Relaxed point defects in ThK2Ti2O7 (Cmc21)

Each is one defect in a periodic cell, named by the atoms that it adds and removes. Nearby atoms may have rearranged, and its site needn't be the most stable one. Unless it was free, the lattice is the bulk crystal's, which may come from another functional.

One O vacancy (K16O55Th8Ti16, charge +2), loosely relaxed in r2SCAN:
95
Lattice="0 0 -10.9045 0 -10.8803 -5.4522 -10.9464 -2.7201 -5.4522" pbc="T T T"
Ti -8.827 -12.205 -19.107
O -7.097 -12.181 -19.116
O -9.461 -10.924 -17.772
O -8.936 -8.167 -17.761
K -6.691 -12.314 -16.352
K -4.321 -9.582 -16.392
Ti -8.849 -9.526 -16.368
K -6.713 -6.853 -16.411
O -7.104 -9.676 -16.318
O -9.463 -10.862 -15.002
O -1.524 -10.825 -14.962
O -9.192 -8.15 -15.008
O -1.467 -8.157 -14.957
O -9.459 -5.439 -15.04
O -9.465 -2.702 -14.92
O -7.018 -12.042 -13.671
Ti -2.154 -9.482 -13.659
O -3.882 -9.449 -13.662
O -7.051 -6.652 -13.738
O -4.001 -3.993 -13.739
Ti -8.758 -12.217 -13.629
K -6.714 -9.405 -13.609
Ti -8.792 -6.802 -13.645
K -4.305 -6.739 -13.622
Th -0.023 -6.636 -13.578
Ti -2.256 -4.086 -13.647
K -6.707 -4.023 -13.63
O -1.586 -10.855 -12.367
O -2.049 -5.542 -12.408
O -9.375 -10.835 -12.321
O -1.502 -8.26 -12.278
O -9.334 -5.382 -12.311
O -9.392 -2.657 -12.319
O -8.893 -8.107 -12.247
O -1.852 -2.748 -12.249
O -0.017 -1.166 -11.304
O -0.022 -6.413 -11.153
K -6.706 -6.853 -10.964
O -7.082 -4.141 -10.979
K -4.255 -4.139 -10.962
Th -0.017 -4.084 -10.969
K -6.659 -12.308 -10.94
K -4.312 -9.588 -10.902
Ti -8.848 -9.52 -10.912
O -3.885 -6.956 -10.89
Ti -2.141 -6.804 -10.931
Ti -8.832 -4.081 -10.897
Ti -2.163 -1.352 -10.928
O -7.106 -9.674 -10.814
O -3.906 -1.417 -10.777
Th -0.026 -9.621 -10.734
O -1.99 -10.78 -9.623
O -9.302 -5.483 -9.591
O -1.805 -5.363 -9.639
O -9.526 -10.926 -9.543
O -9.258 -8.177 -9.525
O -1.532 -8.092 -9.514
O -8.999 -2.695 -9.549
O -1.515 -2.679 -9.545
O -6.984 -6.713 -8.287
O -3.935 -3.914 -8.282
Ti -2.235 -9.504 -8.18
O -3.975 -9.338 -8.215
Ti -8.728 -6.8 -8.188
K -4.257 -6.695 -8.184
Ti -2.194 -4.079 -8.2
K -6.73 -3.998 -8.189
Th -0.015 -1.434 -8.163
K -4.287 -1.287 -8.165
O -0.021 -9.947 -8.132
K -6.712 -9.458 -8.149
Th -0.027 -6.686 -8.143
O -0.02 -4.34 -7.951
O -2.095 -5.47 -6.893
O -9.131 -5.383 -6.871
O -2.08 -10.815 -6.782
O -1.614 -8.171 -6.827
O -1.65 -2.707 -6.814
O -8.908 -2.573 -6.706
O -0.022 -6.436 -5.741
Th -0.013 -9.628 -5.642
Ti -2.143 -6.797 -5.473
Ti -8.821 -4.064 -5.478
K -4.265 -4.142 -5.523
Th -0.007 -4.128 -5.506
O -3.902 -1.423 -5.518
O -3.884 -6.946 -5.366
Ti -2.152 -1.355 -5.446
O -7.078 -4.14 -5.338
O -0.021 -1.166 -5.254
O -1.732 -5.393 -4.15
O -1.691 -2.702 -4.079
Th -0.015 -1.436 -2.756
K -4.249 -1.29 -2.73
O -0.022 -4.179 -2.48

One K vacancy (K15O56Th8Ti16, charge -1), loosely relaxed in r2SCAN:
95
Lattice="0 0 -10.9045 0 -10.8803 -5.4522 -10.9464 -2.7201 -5.4522" pbc="T T T"
Th -10.945 -9.501 -19.267
Ti -8.749 -12.248 -19.14
O -7.027 -12.059 -19.039
O -9.384 -10.746 -17.844
O -8.938 -7.969 -17.506
Th -10.933 -12.268 -16.549
Th -10.942 -6.831 -16.532
K -6.678 -12.346 -16.378
O -7.021 -9.699 -16.386
K -4.257 -9.63 -16.361
Ti -8.768 -9.519 -16.381
K -6.669 -6.937 -16.359
O -10.944 -9.147 -16.25
O -9.392 -11.018 -15.118
O -1.569 -8.313 -15.128
O -9.394 -5.583 -15.111
O -2.02 -11.103 -14.758
O -8.935 -8.362 -14.783
O -8.946 -2.932 -14.781
Th -10.942 -9.497 -13.805
Th -10.941 -4.041 -13.816
O -7.011 -12.055 -13.746
Ti -2.171 -9.54 -13.651
Ti -8.77 -6.812 -13.653
O -7.023 -6.62 -13.653
Ti -2.161 -4.085 -13.654
K -6.664 -3.941 -13.689
O -3.908 -3.906 -13.658
Ti -8.731 -12.242 -13.634
O -0.001 -9.887 -13.55
K -6.677 -9.441 -13.612
O -3.919 -9.346 -13.65
K -4.259 -6.702 -13.634
O -9.367 -10.741 -12.4
O -1.556 -8.011 -12.398
O -9.385 -5.309 -12.388
O -1.547 -2.575 -12.391
O -8.954 -7.969 -12.062
O -8.966 -2.536 -12.076
O -1.977 -10.667 -12.041
O -2.006 -5.235 -12.041
Th -10.931 -12.261 -11.079
Th -10.932 -6.847 -11.082
O -3.923 -1.535 -10.951
K -4.322 -9.702 -10.912
O -7.015 -9.631 -10.924
Ti -8.745 -9.531 -10.924
O -3.919 -6.995 -10.929
K -6.685 -6.889 -10.909
Ti -2.174 -6.795 -10.925
O -7.022 -4.243 -10.936
K -4.262 -4.174 -10.912
Ti -8.77 -4.059 -10.929
Ti -2.178 -1.347 -10.926
O -10.936 -3.709 -10.795
O -0.005 -0.979 -10.793
O -9.391 -11.003 -9.658
O -1.552 -8.309 -9.673
O -9.375 -5.582 -9.662
O -1.557 -2.873 -9.675
O -1.98 -11.091 -9.304
O -8.959 -8.351 -9.333
O -2.004 -5.653 -9.313
O -8.957 -2.909 -9.341
Th -10.923 -4.04 -8.34
Ti -2.164 -9.537 -8.202
K -6.679 -9.441 -8.212
O -3.914 -9.353 -8.206
Ti -8.768 -6.81 -8.197
K -4.263 -6.706 -8.183
O -7.022 -6.622 -8.201
Ti -2.167 -4.088 -8.198
O -3.915 -3.906 -8.212
O 0.001 -9.873 -8.067
O -10.944 -7.186 -8.062
O -0.001 -4.465 -8.082
K -6.679 -3.936 -8.137
K -4.315 -1.266 -8.118
O -1.566 -8.006 -6.948
O -9.391 -5.312 -6.932
O -1.529 -2.58 -6.947
O -1.991 -10.664 -6.58
O -2.012 -5.222 -6.584
O -8.958 -2.56 -6.644
O -3.921 -6.971 -5.475
Ti -2.172 -6.781 -5.475
O -7.028 -4.349 -5.48
K -4.323 -4.126 -5.469
Ti -8.739 -4.048 -5.472
O -3.863 -1.552 -5.482
Ti -2.142 -1.357 -5.47
O -0.007 -6.435 -5.358
O -1.528 -2.874 -4.212
O -1.994 -5.652 -3.859
K -4.325 -1.269 -2.827

One Th vacancy (K16O56Th7Ti16, charge -4), loosely relaxed in r2SCAN:
95
Lattice="0 0 -10.9045 0 -10.8803 -5.4522 -10.9464 -2.7201 -5.4522" pbc="T T T"
Th -10.944 -9.577 -19.203
Ti -8.783 -12.223 -19.058
O -7.001 -12.131 -19.074
O -9.161 -10.625 -17.974
O -8.925 -7.901 -17.438
K -6.748 -12.325 -16.356
O -6.989 -9.657 -16.37
Ti -8.767 -9.558 -16.404
K -4.189 -9.608 -16.345
K -6.693 -6.891 -16.341
O -1.68 -8.308 -15.175
O -9.381 -5.575 -15.102
O -9.208 -10.921 -15.048
O -2.05 -11.06 -14.824
O -8.99 -8.326 -14.798
O -8.901 -2.899 -14.823
O 0 -9.739 -13.878
Th -10.944 -9.596 -13.912
Ti -8.805 -12.223 -13.698
Ti -8.813 -6.819 -13.651
O -7.025 -12.123 -13.633
K -6.746 -9.462 -13.646
Ti -2.162 -9.504 -13.602
O -3.943 -9.41 -13.617
K -4.267 -6.754 -13.622
O -7.04 -6.659 -13.647
Ti -2.185 -4.113 -13.625
K -6.734 -4.008 -13.63
O -3.954 -3.936 -13.612
O -10.944 -12.518 -13.47
O -1.783 -7.905 -12.521
O -9.364 -10.704 -12.379
O -9.393 -5.324 -12.412
O -1.523 -2.565 -12.398
O -1.892 -10.814 -12.214
O -9.056 -2.649 -12.215
O -8.928 -7.932 -11.999
O -2.023 -5.177 -11.981
Th 0 -4.085 -11.067
Th -10.943 -12.252 -11.008
Ti -2.176 -6.837 -10.951
K -6.731 -12.323 -10.898
O -6.983 -9.658 -10.937
K -4.18 -9.604 -10.901
Ti -8.755 -9.494 -10.902
O -3.954 -6.932 -10.917
K -6.728 -6.839 -10.889
O 0 -6.446 -10.894
O -7.076 -4.198 -10.942
K -4.274 -4.173 -10.888
Ti -8.858 -4.016 -10.948
O -3.918 -1.535 -10.948
Ti -2.146 -1.334 -10.91
O -10.945 -9.143 -10.69
O 0 -0.968 -10.717
O -9.262 -11.027 -9.724
O -1.734 -8.201 -9.596
O -9.286 -5.661 -9.65
O -1.566 -2.855 -9.65
O -1.988 -11.102 -9.322
O -8.886 -8.405 -9.258
O -1.956 -5.605 -9.343
O -8.96 -2.941 -9.319
K -6.674 -9.468 -8.168
Ti -2.134 -9.504 -8.246
O -3.911 -9.401 -8.178
Ti -8.762 -6.83 -8.175
K -4.196 -6.741 -8.189
O -6.993 -6.65 -8.159
Ti -2.14 -4.096 -8.198
K -6.728 -4.003 -8.193
O -3.914 -3.934 -8.2
K -4.232 -1.281 -8.183
Th -0.002 -1.151 -8.243
O 0 -4.537 -8.033
O -1.558 -2.604 -6.959
O -1.575 -7.985 -6.927
O -9.425 -5.284 -6.946
O -1.956 -10.7 -6.623
O -8.984 -2.534 -6.62
O -2.02 -5.208 -6.546
Th -0.001 -4.056 -5.604
O -3.949 -6.94 -5.484
O -7.032 -4.25 -5.494
Ti -8.802 -4.052 -5.459
O -3.88 -1.48 -5.494
Ti -2.097 -1.302 -5.495
Ti -2.181 -6.773 -5.449
K -4.237 -4.121 -5.441
O -0.002 -1.36 -5.282
O -1.667 -2.941 -4.197
O -2.055 -5.686 -3.803
Th -0.001 -1.248 -2.95
K -4.213 -1.288 -2.744
O 0 -4.539 -2.61

One Ti vacancy (K16O56Th8Ti15, charge -4), loosely relaxed in r2SCAN:
95
Lattice="0 0 -10.9045 0 -10.8803 -5.4522 -10.9464 -2.7201 -5.4522" pbc="T T T"
Th -10.858 -9.62 -19.316
O -6.305 -12.134 -19.057
O -9.481 -10.583 -17.721
O -8.92 -7.88 -17.431
Th -10.803 -12.264 -16.665
K -6.827 -12.302 -16.631
K -4.305 -9.671 -16.443
K -6.669 -6.896 -16.352
O -7.027 -9.637 -16.334
Ti -8.786 -9.462 -16.345
O -1.562 -8.32 -15.17
O -9.383 -11.027 -15.123
O -9.359 -5.628 -15.131
O -9.057 -2.979 -14.944
O -1.964 -11.096 -14.756
O -8.912 -8.388 -14.69
Th -10.766 -3.924 -13.799
Ti -8.754 -12.237 -13.667
O -7.007 -12.079 -13.7
Ti -2.154 -9.528 -13.661
O -3.929 -9.364 -13.67
O -3.91 -4.049 -13.652
O -0.096 -9.797 -13.562
K -6.67 -9.452 -13.634
Ti -8.747 -6.814 -13.637
K -4.265 -6.73 -13.621
O -6.998 -6.606 -13.644
Ti -2.157 -4.163 -13.641
K -6.818 -3.725 -13.613
O -10.939 -12.585 -13.444
O -9.315 -10.708 -12.456
O -1.572 -7.961 -12.403
O -9.397 -5.338 -12.396
O -1.591 -2.592 -12.414
O -9.106 -2.709 -12.079
O -1.988 -10.638 -12.03
O -8.925 -7.898 -12.029
O -2.044 -5.208 -11.963
Th -0.018 -4.061 -11.088
Th -10.847 -12.305 -11.025
O -7.012 -9.652 -10.973
Ti -8.772 -9.499 -10.956
O -3.926 -7.008 -10.908
K -6.683 -6.903 -10.886
Ti -2.17 -6.791 -10.893
O -7.032 -4.273 -10.888
Ti -8.796 -4.095 -10.917
K -4.311 -4.14 -10.941
Ti -2.156 -1.35 -10.896
O -0.034 -1.066 -10.882
K -4.285 -9.687 -10.843
O -3.902 -1.538 -10.839
O -0.024 -6.317 -10.677
K -6.859 -12.308 -10.568
O -9.477 -10.895 -9.834
O -1.508 -8.307 -9.683
O -1.585 -2.895 -9.678
O -9.415 -5.617 -9.645
O -1.954 -11.059 -9.326
O -8.948 -8.358 -9.326
O -8.992 -2.906 -9.346
O -2.086 -5.681 -9.243
Th -0.004 -6.782 -8.326
K -6.825 -9.736 -8.176
Ti -2.137 -9.506 -8.199
O -3.876 -9.282 -8.217
Ti -8.786 -6.826 -8.183
K -4.31 -6.699 -8.163
O -7.034 -6.608 -8.2
Ti -2.192 -4.077 -8.199
K -6.703 -3.94 -8.184
O -3.951 -3.877 -8.209
K -4.283 -1.248 -8.181
O -0.037 -4.491 -8.064
O -1.595 -7.983 -6.954
O -9.419 -5.302 -6.985
O -1.541 -2.548 -6.966
O -8.924 -2.547 -6.664
O -2.009 -10.677 -6.586
O -2.1 -5.169 -6.545
Th -0.026 -4.067 -5.649
O -3.939 -6.983 -5.467
Ti -2.18 -6.776 -5.484
O -0.036 -6.349 -5.496
O -6.996 -4.287 -5.507
Ti -8.753 -4.084 -5.486
O -3.882 -1.526 -5.533
Ti -2.135 -1.333 -5.503
K -4.307 -4.116 -5.409
O -0.036 -1.075 -5.299
O -1.613 -2.907 -4.204
O -1.983 -5.721 -3.838
Th -0.022 -1.307 -2.893
K -3.952 -1.379 -2.693
O -0.013 -4.539 -2.586

One Ti vacancy (K16O56Th8Ti15, charge -2, atomic moments summing to 1.7 μB), loosely relaxed in r2SCAN:
95
Lattice="0 0 -10.9045 0 -10.8803 -5.4522 -10.9464 -2.7201 -5.4522" pbc="T T T"
Th -10.863 -9.601 -19.29
O -6.479 -12.184 -19.115
O -9.443 -10.609 -17.737
O -8.918 -7.9 -17.453
Th -10.787 -12.251 -16.669
K -6.816 -12.325 -16.497
O -7.007 -9.669 -16.369
K -4.249 -9.623 -16.379
Ti -8.766 -9.476 -16.358
K -6.661 -6.906 -16.347
O -10.883 -3.719 -16.192
O -1.565 -8.315 -15.154
O -9.366 -11.006 -15.12
O -9.327 -5.589 -15.118
O -9.225 -2.893 -15.065
O -2.014 -11.11 -14.731
O -8.922 -8.372 -14.726
Ti -8.767 -12.238 -13.685
O -7.015 -12.084 -13.69
Th -10.878 -3.961 -13.704
Ti -2.163 -9.521 -13.639
K -6.672 -9.44 -13.634
O -3.931 -9.345 -13.646
Ti -8.758 -6.825 -13.642
K -4.257 -6.706 -13.615
O -7.008 -6.617 -13.639
Ti -2.138 -4.14 -13.626
O -3.892 -3.964 -13.632
K -6.835 -3.916 -13.636
O -10.939 -12.564 -13.478
O -0.123 -9.828 -13.531
O -9.317 -10.743 -12.427
O -1.567 -7.963 -12.4
O -9.412 -5.367 -12.377
O -1.519 -2.548 -12.367
O -9.083 -2.744 -12.175
O -8.939 -7.937 -12.051
O -2.009 -10.654 -12.013
O -2.028 -5.197 -11.962
Th -0.014 -4.095 -11.055
Th -10.852 -12.238 -11.02
Ti -8.787 -4.09 -10.951
O -7.004 -9.67 -10.939
K -4.261 -9.635 -10.868
Ti -8.763 -9.508 -10.944
O -3.923 -6.987 -10.908
K -6.684 -6.903 -10.896
Ti -2.17 -6.795 -10.897
O -7.025 -4.261 -10.927
K -4.292 -4.168 -10.914
O -3.922 -1.524 -10.899
Ti -2.181 -1.346 -10.865
K -6.82 -12.314 -10.826
O -0.022 -6.354 -10.699
O -9.449 -10.89 -9.791
O -1.536 -8.321 -9.678
O -1.577 -2.87 -9.661
O -9.412 -5.582 -9.637
O -8.994 -2.848 -9.438
O -1.963 -11.098 -9.287
O -8.953 -8.336 -9.341
O -2.063 -5.674 -9.255
Th -0.004 -6.78 -8.338
K -6.802 -9.591 -8.184
Ti -2.124 -9.509 -8.197
O -3.881 -9.363 -8.183
Ti -8.788 -6.827 -8.195
K -4.288 -6.726 -8.165
O -7.035 -6.626 -8.195
Ti -2.192 -4.09 -8.191
K -6.697 -3.963 -8.227
O -3.944 -3.887 -8.203
K -4.279 -1.25 -8.158
O -0.028 -4.477 -8.081
O -1.603 -7.988 -6.952
O -9.417 -5.314 -6.965
O -1.564 -2.559 -6.938
O -8.94 -2.62 -6.741
O -1.932 -10.695 -6.552
O -2.067 -5.182 -6.553
Ti -8.758 -4.15 -5.561
Th -0.018 -4.103 -5.623
O -3.932 -6.962 -5.459
Ti -2.177 -6.776 -5.472
O -0.034 -6.392 -5.476
O -7.008 -4.243 -5.468
O -3.914 -1.517 -5.466
Ti -2.159 -1.328 -5.474
K -4.273 -4.136 -5.417
O -0.04 -1.046 -5.35
O -1.577 -2.888 -4.184
O -1.979 -5.683 -3.838
Th -0.004 -1.287 -2.925
K -4.031 -1.326 -2.697
O -0.002 -4.525 -2.573

One Ti vacancy (K16O56Th8Ti15, charge -3, atomic moments summing to 0.8 μB), loosely relaxed in r2SCAN:
95
Lattice="0 0 -10.9045 0 -10.8803 -5.4522 -10.9464 -2.7201 -5.4522" pbc="T T T"
Th -10.869 -9.603 -19.314
O -6.416 -12.169 -19.061
O -9.463 -10.583 -17.741
O -8.919 -7.884 -17.434
Th -10.801 -12.256 -16.668
K -6.809 -12.326 -16.46
O -7.017 -9.666 -16.366
K -4.262 -9.628 -16.39
Ti -8.781 -9.47 -16.354
K -6.671 -6.897 -16.35
O -1.568 -8.318 -15.165
O -9.37 -11.034 -15.131
O -9.351 -5.635 -15.134
O -9.013 -2.99 -14.919
O -1.991 -11.096 -14.756
O -8.908 -8.4 -14.696
Th -10.781 -3.937 -13.815
Ti -8.767 -12.242 -13.663
O -7.011 -12.084 -13.671
Ti -2.158 -9.528 -13.659
O -3.93 -9.354 -13.658
O -3.918 -3.987 -13.655
O -0.093 -9.818 -13.566
K -6.673 -9.448 -13.628
Ti -8.754 -6.83 -13.64
K -4.257 -6.715 -13.621
O -7.001 -6.621 -13.643
Ti -2.159 -4.145 -13.646
K -6.817 -3.894 -13.617
O -10.944 -12.584 -13.455
O -9.322 -10.713 -12.449
O -1.566 -7.964 -12.406
O -9.386 -5.327 -12.401
O -1.6 -2.572 -12.422
O -9.057 -2.677 -12.07
O -1.997 -10.636 -12.022
O -8.926 -7.908 -12.029
O -2.043 -5.204 -11.976
Th -0.017 -4.063 -11.082
Th -10.86 -12.306 -11.028
O -7.01 -9.674 -10.937
K -4.26 -9.642 -10.884
Ti -8.775 -9.508 -10.947
O -3.924 -6.993 -10.912
K -6.688 -6.903 -10.889
Ti -2.167 -6.788 -10.902
O -7.019 -4.263 -10.898
K -4.286 -4.156 -10.918
Ti -8.786 -4.088 -10.926
O -3.924 -1.525 -10.89
Ti -2.164 -1.345 -10.899
O -0.032 -1.055 -10.853
K -6.839 -12.326 -10.744
O -0.023 -6.328 -10.686
O -9.467 -10.905 -9.826
O -1.53 -8.317 -9.683
O -1.597 -2.891 -9.683
O -9.413 -5.607 -9.647
O -1.976 -11.089 -9.299
O -8.954 -8.356 -9.324
O -2.076 -5.676 -9.252
O -8.973 -2.906 -9.344
Th -0.008 -6.787 -8.337
K -6.815 -9.583 -8.175
Ti -2.144 -9.512 -8.203
O -3.902 -9.339 -8.212
Ti -8.792 -6.817 -8.183
K -4.291 -6.711 -8.168
O -7.034 -6.636 -8.2
Ti -2.189 -4.075 -8.203
K -6.707 -3.97 -8.185
O -3.947 -3.878 -8.205
K -4.269 -1.251 -8.173
O -0.027 -4.487 -8.07
O -1.607 -7.989 -6.956
O -9.418 -5.3 -6.98
O -1.549 -2.544 -6.962
O -8.934 -2.548 -6.657
O -2.009 -10.675 -6.581
O -2.08 -5.175 -6.555
Th -0.017 -4.07 -5.652
O -3.94 -6.968 -5.47
Ti -2.181 -6.771 -5.486
O -0.037 -6.362 -5.482
O -6.987 -4.274 -5.502
Ti -8.75 -4.084 -5.475
O -3.9 -1.514 -5.485
Ti -2.14 -1.328 -5.499
K -4.286 -4.132 -5.434
O -0.031 -1.045 -5.312
O -1.599 -2.9 -4.208
O -1.991 -5.703 -3.842
Th -0.006 -1.3 -2.894
K -4.024 -1.339 -2.702
O -0.014 -4.525 -2.583

One Ti vacancy (K16O56Th8Ti15, charge -1, atomic moments summing to 2.5 μB), loosely relaxed in r2SCAN:
95
Lattice="0 0 -10.9045 0 -10.8803 -5.4522 -10.9464 -2.7201 -5.4522" pbc="T T T"
Th -10.855 -9.571 -19.242
O -6.458 -12.173 -19.124
O -9.478 -10.666 -17.701
O -8.951 -7.951 -17.506
Th -10.771 -12.273 -16.525
K -6.798 -12.328 -16.503
O -7.015 -9.672 -16.375
K -4.272 -9.626 -16.411
Ti -8.771 -9.489 -16.364
K -6.674 -6.904 -16.356
O -10.899 -3.766 -16.261
O -9.352 -10.974 -15.078
O -1.527 -8.307 -15.128
O -9.344 -5.565 -15.088
O -9.349 -2.859 -15.069
O -1.943 -11.042 -14.777
O -8.936 -8.335 -14.77
Th -10.941 -9.479 -13.762
Ti -8.752 -12.236 -13.666
O -7.003 -12.094 -13.683
Ti -2.2 -9.465 -13.666
O -3.945 -9.342 -13.657
Th -10.889 -4.078 -13.695
K -6.69 -9.443 -13.635
Ti -8.741 -6.831 -13.638
K -4.27 -6.68 -13.612
O -6.998 -6.621 -13.641
Ti -2.144 -4.138 -13.618
O -3.894 -3.955 -13.637
K -6.823 -3.902 -13.623
O -10.936 -12.566 -13.506
O -0.101 -9.902 -13.397
O -9.325 -10.773 -12.399
O -1.581 -7.973 -12.411
O -9.396 -5.396 -12.355
O -1.53 -2.548 -12.368
O -9.048 -2.747 -12.188
O -1.935 -10.655 -12.107
O -8.945 -7.985 -12.088
O -2.02 -5.199 -11.972
Th -10.866 -12.242 -11.052
Th -0.011 -4.105 -11.053
Ti -8.775 -4.086 -10.962
O -7.019 -9.683 -10.923
K -4.261 -9.635 -10.869
Ti -8.776 -9.527 -10.933
O -3.916 -6.99 -10.908
K -6.682 -6.91 -10.899
Ti -2.167 -6.798 -10.894
O -7.017 -4.261 -10.911
K -4.294 -4.163 -10.913
O -3.911 -1.51 -10.889
Ti -2.173 -1.339 -10.873
K -6.802 -12.321 -10.828
O -0.03 -6.357 -10.702
O -9.5 -10.889 -9.751
O -1.524 -8.31 -9.677
O -9.417 -5.554 -9.614
O -1.573 -2.85 -9.643
O -9.025 -2.81 -9.469
O -8.992 -8.307 -9.38
O -1.932 -11.067 -9.341
O -2.057 -5.669 -9.257
Th -10.939 -4.018 -8.355
K -6.801 -9.578 -8.187
Ti -2.126 -9.5 -8.199
O -3.88 -9.363 -8.201
Ti -8.784 -6.818 -8.2
K -4.293 -6.727 -8.162
O -7.034 -6.638 -8.198
Ti -2.208 -4.1 -8.183
K -6.701 -3.97 -8.213
O -3.955 -3.891 -8.198
K -4.263 -1.255 -8.176
O -0.032 -4.45 -8.079
O -1.603 -7.999 -6.946
O -9.388 -5.331 -6.941
O -1.573 -2.577 -6.932
O -8.944 -2.636 -6.751
O -1.936 -10.706 -6.596
O -2.071 -5.187 -6.553
Th 0.001 -4.123 -5.6
Ti -2.173 -6.768 -5.47
O -0.039 -6.395 -5.506
Ti -8.775 -4.142 -5.544
O -3.881 -1.473 -5.5
Ti -2.123 -1.361 -5.46
O -3.923 -6.969 -5.442
O -7.026 -4.224 -5.427
K -4.285 -4.125 -5.417
O -0.034 -1.061 -5.383
O -1.589 -2.866 -4.192
O -1.958 -5.669 -3.844
K -4.026 -1.311 -2.707
O -0.012 -4.482 -2.584

One interstitial K atom (K17O56Th8Ti16, charge +1), loosely relaxed in r2SCAN:
97
Lattice="0 0 -10.9045 0 -10.8803 -5.4522 -10.9464 -2.7201 -5.4522" pbc="T T T"
Ti -8.792 -12.238 -19.088
O -7.051 -12.049 -19.102
O -9.416 -10.748 -17.833
O -8.992 -7.995 -17.538
K -7.011 -6.566 -16.642
K -4.081 -9.792 -16.549
K -6.685 -12.358 -16.368
O -7.02 -9.719 -16.418
Ti -8.777 -9.518 -16.385
O -10.938 -9.159 -16.215
O -9.347 -11.026 -15.116
O -1.595 -8.287 -15.103
O -9.362 -5.592 -15.123
K -5.624 -8.148 -14.998
O -2.017 -11.045 -14.825
O -8.892 -8.356 -14.788
O -8.988 -2.902 -14.766
Th -10.939 -9.51 -13.783
Th -0.042 -6.773 -13.771
Ti -8.817 -12.303 -13.673
Ti -2.149 -4.061 -13.654
O -7.055 -12.199 -13.649
Ti -2.187 -9.537 -13.645
O -3.948 -9.359 -13.615
Ti -8.774 -6.806 -13.647
O -7.022 -6.574 -13.625
K -6.687 -3.944 -13.638
O -3.898 -3.885 -13.647
O -0.033 -9.888 -13.515
O -10.936 -7.191 -13.541
K -7.029 -9.715 -13.352
K -4.066 -6.529 -13.408
O -9.372 -10.759 -12.384
O -1.588 -8.027 -12.375
O -9.401 -5.313 -12.398
O -1.541 -2.606 -12.38
O -2.015 -10.709 -12.088
O -8.952 -7.989 -12.062
O -1.991 -5.274 -12.063
O -8.963 -2.523 -12.054
Th -0.014 -9.559 -11.065
Th 0 -4.122 -11.061
O -3.9 -1.557 -10.958
K -6.701 -12.331 -10.897
K -4.286 -9.628 -10.9
Ti -8.833 -9.523 -10.873
O -3.915 -6.978 -10.862
K -6.687 -6.909 -10.92
Ti -2.167 -6.792 -10.878
O -7.048 -4.263 -10.941
K -4.279 -4.175 -10.896
Ti -8.792 -4.083 -10.945
Ti -2.151 -1.396 -10.926
O -7.083 -9.704 -10.808
O -0.008 -1.015 -10.755
O -1.567 -8.296 -9.662
O -9.433 -5.588 -9.686
O -1.576 -2.869 -9.659
O -9.445 -11.02 -9.644
O -1.994 -11.072 -9.372
O -9.049 -8.359 -9.336
O -1.992 -5.643 -9.315
O -8.984 -2.962 -9.328
Ti -8.848 -6.8 -8.251
O -7.093 -6.637 -8.292
Th -0.016 -1.325 -8.326
Ti -2.157 -9.536 -8.238
K -6.7 -9.397 -8.177
O -3.907 -9.369 -8.223
K -4.287 -6.714 -8.188
Ti -2.191 -4.096 -8.196
K -6.688 -4.002 -8.217
O -3.933 -3.921 -8.206
K -4.274 -1.279 -8.198
O -0.004 -9.859 -8.146
O -1.591 -8.054 -6.928
O -9.372 -5.305 -6.934
O -1.575 -2.605 -6.941
O -1.915 -10.76 -6.676
O -2.01 -5.255 -6.613
O -9.057 -2.522 -6.607
Th -0.036 -9.543 -5.616
Th -0.021 -4.123 -5.637
O -3.94 -6.957 -5.499
Ti -2.178 -6.789 -5.48
K -4.277 -4.165 -5.455
O -7.063 -4.103 -5.479
Ti -8.825 -4.02 -5.458
O -3.931 -1.536 -5.489
Ti -2.185 -1.358 -5.491
O -0.03 -6.462 -5.404
O -0.014 -0.992 -5.389
O -1.566 -2.848 -4.21
O -1.976 -5.617 -3.9
Th -0.026 -1.323 -2.912
K -4.284 -1.267 -2.77
O -0.02 -4.434 -2.608
